Relaxed surfaces of Bi2Fe4O9 (Pbam)

Miller indices refer to the conventional cell with roughly a = 7.9 Å, b = 8.4 Å, c = 6.0 Å. A slab's termination, or an adsorbate's site, needn't be the most stable one. Unless it was free, the lattice is the bulk crystal's, which may come from another functional.

A (100) slab with H added as an adsorbate (8 Bi, 16 Fe, 1 H and 36 O atoms, net moment 1 μB), relaxed in r2SCAN with the first 42 atoms held:
61
Lattice="8.4502 0 0 0 12.0114 0 0 0 23.5613" pbc="T T F"
Bi 7.155 0 5.991
Bi 7.155 6.006 5.991
O 0.415 0 7.161
O 0.415 6.006 7.161
O 6.417 1.42 7.253
O 6.417 4.586 7.253
O 6.417 7.426 7.252
O 6.417 10.591 7.252
O 0.638 3.003 7.363
O 0.638 9.009 7.363
Fe 5.991 3.003 8.068
Fe 5.992 9.009 8.068
Fe 0.216 1.534 8.407
Fe 0.216 4.472 8.407
Fe 0.216 7.539 8.407
Fe 0.216 10.478 8.407
O 4.443 3.003 8.958
O 4.443 9.009 8.958
O 7.449 3.003 9.394
O 7.449 9.009 9.394
O 7.864 0 9.619
O 1.749 1.501 9.587
O 1.749 4.505 9.587
O 7.864 6.006 9.619
O 1.749 7.507 9.587
O 1.749 10.51 9.587
Fe 2.877 3.003 9.822
Fe 2.877 9.009 9.822
Bi 5.718 0 9.96
Bi 5.718 6.006 9.96
Bi 1.493 0 11.102
Bi 1.493 6.006 11.102
Fe 7.102 3.003 11.239
Fe 7.102 9.009 11.24
O 3.639 0 11.442
O 3.639 6.006 11.442
O 5.974 1.501 11.474
O 5.974 4.505 11.474
O 5.974 7.507 11.474
O 5.974 10.51 11.474
O 3.224 3.003 11.667
O 3.224 9.009 11.667
O 0.224 3.002 12.096
O 0.169 9.009 12.194
Fe 4.388 7.556 12.605
Fe 4.387 10.46 12.604
Fe 4.45 1.527 12.655
Fe 4.451 4.479 12.655
Fe 1.773 3.002 12.993
Fe 1.761 9.009 12.988
O 4.829 3.003 13.712
O 2.147 1.392 13.794
O 2.146 4.613 13.791
O 2.346 7.473 13.801
O 2.345 10.547 13.802
O 4.674 0.029 13.919
O 4.676 5.977 13.918
O 4.959 9.008 13.872
H 5.832 9.01 14.27
Bi 2.971 0.025 15.066
Bi 2.972 5.98 15.062

A (100) slab (8 Bi, 16 Fe and 36 O atoms), relaxed in r2SCAN with the first 42 atoms held:
60
Lattice="8.4502 0 0 0 12.0114 0 0 0 23.5613" pbc="T T F"
Bi 7.155 0 5.991
Bi 7.155 6.006 5.991
O 0.415 0 7.161
O 0.415 6.006 7.161
O 6.417 1.42 7.253
O 6.417 4.586 7.253
O 6.417 7.426 7.252
O 6.417 10.591 7.252
O 0.638 3.003 7.363
O 0.638 9.009 7.363
Fe 5.991 3.003 8.068
Fe 5.992 9.009 8.068
Fe 0.216 1.534 8.407
Fe 0.216 4.472 8.407
Fe 0.216 7.539 8.407
Fe 0.216 10.478 8.407
O 4.443 3.003 8.958
O 4.443 9.009 8.958
O 7.449 3.003 9.394
O 7.449 9.009 9.394
O 7.864 0 9.619
O 1.749 1.501 9.587
O 1.749 4.505 9.587
O 7.864 6.006 9.619
O 1.749 7.507 9.587
O 1.749 10.51 9.587
Fe 2.877 3.003 9.822
Fe 2.877 9.009 9.822
Bi 5.718 0 9.96
Bi 5.718 6.006 9.96
Bi 1.493 0 11.102
Bi 1.493 6.006 11.102
Fe 7.102 3.003 11.239
Fe 7.102 9.009 11.24
O 3.639 0 11.442
O 3.639 6.006 11.442
O 5.974 1.501 11.474
O 5.974 4.505 11.474
O 5.974 7.507 11.474
O 5.974 10.51 11.474
O 3.224 3.003 11.667
O 3.224 9.009 11.667
O 0.218 3.006 12.103
O 0.219 9.006 12.105
Fe 4.442 1.534 12.653
Fe 4.442 4.471 12.653
Fe 4.441 7.539 12.658
Fe 4.44 10.478 12.658
Fe 1.766 3.003 12.994
Fe 1.769 9.008 12.991
O 4.861 3.003 13.699
O 4.873 9.009 13.697
O 2.184 1.42 13.812
O 2.188 4.584 13.815
O 2.208 7.428 13.807
O 2.208 10.588 13.805
O 4.642 0.004 13.901
O 4.643 6.002 13.9
Bi 2.932 0.003 15.07
Bi 2.934 6.003 15.071

A (100) slab (8 Bi, 16 Fe and 36 O atoms), relaxed in HSE06+D4 with the first 42 atoms held:
60
Lattice="8.4502 0 0 0 12.0114 0 0 0 23.5613" pbc="T T F"
Bi 7.155 0 5.991
Bi 7.155 6.006 5.991
O 0.415 0 7.161
O 0.415 6.006 7.161
O 6.417 1.42 7.253
O 6.417 4.586 7.253
O 6.417 7.426 7.252
O 6.417 10.591 7.252
O 0.638 3.003 7.363
O 0.638 9.009 7.363
Fe 5.991 3.003 8.068
Fe 5.992 9.009 8.068
Fe 0.216 1.534 8.407
Fe 0.216 4.472 8.407
Fe 0.216 7.539 8.407
Fe 0.216 10.478 8.407
O 4.443 3.003 8.958
O 4.443 9.009 8.958
O 7.449 3.003 9.394
O 7.449 9.009 9.394
O 7.864 0 9.619
O 1.749 1.501 9.587
O 1.749 4.505 9.587
O 7.864 6.006 9.619
O 1.749 7.507 9.587
O 1.749 10.51 9.587
Fe 2.877 3.003 9.822
Fe 2.877 9.009 9.822
Bi 5.718 0 9.96
Bi 5.718 6.006 9.96
Bi 1.493 0 11.102
Bi 1.493 6.006 11.102
Fe 7.102 3.003 11.239
Fe 7.102 9.009 11.24
O 3.639 0 11.442
O 3.639 6.006 11.442
O 5.974 1.501 11.474
O 5.974 4.505 11.474
O 5.974 7.507 11.474
O 5.974 10.51 11.474
O 3.224 3.003 11.667
O 3.224 9.009 11.667
O 0.22 3.003 12.099
O 0.221 9.009 12.099
Fe 4.438 1.538 12.65
Fe 4.438 4.467 12.65
Fe 4.438 7.544 12.65
Fe 4.438 10.473 12.65
Fe 1.767 3.003 12.984
Fe 1.768 9.009 12.984
O 4.867 3.003 13.686
O 4.867 9.009 13.686
O 2.216 1.418 13.782
O 2.216 4.588 13.782
O 2.216 7.424 13.782
O 2.216 10.593 13.782
O 4.643 0 13.897
O 4.643 6.006 13.897
Bi 2.936 0 15.036
Bi 2.936 6.006 15.036

A (100) slab with H added as an adsorbate (8 Bi, 16 Fe, 1 H and 36 O atoms, net moment 1 μB), relaxed in HSE06+D4 with the first 42 atoms held:
61
Lattice="8.4502 0 0 0 12.0114 0 0 0 23.5613" pbc="T T F"
Bi 7.155 0 5.991
Bi 7.155 6.006 5.991
O 0.415 0 7.161
O 0.415 6.006 7.161
O 6.417 1.42 7.253
O 6.417 4.586 7.253
O 6.417 7.426 7.252
O 6.417 10.591 7.252
O 0.638 3.003 7.363
O 0.638 9.009 7.363
Fe 5.991 3.003 8.068
Fe 5.992 9.009 8.068
Fe 0.216 1.534 8.407
Fe 0.216 4.472 8.407
Fe 0.216 7.539 8.407
Fe 0.216 10.478 8.407
O 4.443 3.003 8.958
O 4.443 9.009 8.958
O 7.449 3.003 9.394
O 7.449 9.009 9.394
O 7.864 0 9.619
O 1.749 1.501 9.587
O 1.749 4.505 9.587
O 7.864 6.006 9.619
O 1.749 7.507 9.587
O 1.749 10.51 9.587
Fe 2.877 3.003 9.822
Fe 2.877 9.009 9.822
Bi 5.718 0 9.96
Bi 5.718 6.006 9.96
Bi 1.493 0 11.102
Bi 1.493 6.006 11.102
Fe 7.102 3.003 11.239
Fe 7.102 9.009 11.24
O 3.639 0 11.442
O 3.639 6.006 11.442
O 5.974 1.501 11.474
O 5.974 4.505 11.474
O 5.974 7.507 11.474
O 5.974 10.51 11.474
O 3.224 3.003 11.667
O 3.224 9.009 11.667
O 0.226 3.002 12.088
O 0.171 9.009 12.19
Fe 4.446 1.53 12.65
Fe 4.388 7.569 12.605
Fe 4.387 10.448 12.604
Fe 4.446 4.477 12.65
Fe 1.771 3.002 12.984
Fe 1.757 9.009 12.988
O 4.827 3.003 13.697
O 2.159 1.392 13.774
O 2.158 4.613 13.772
O 2.339 7.473 13.791
O 2.338 10.547 13.793
O 4.665 0.03 13.918
O 4.667 5.975 13.917
O 4.959 9.008 13.883
H 5.827 9.01 14.281
Bi 2.964 0.025 15.035
Bi 2.965 5.981 15.031
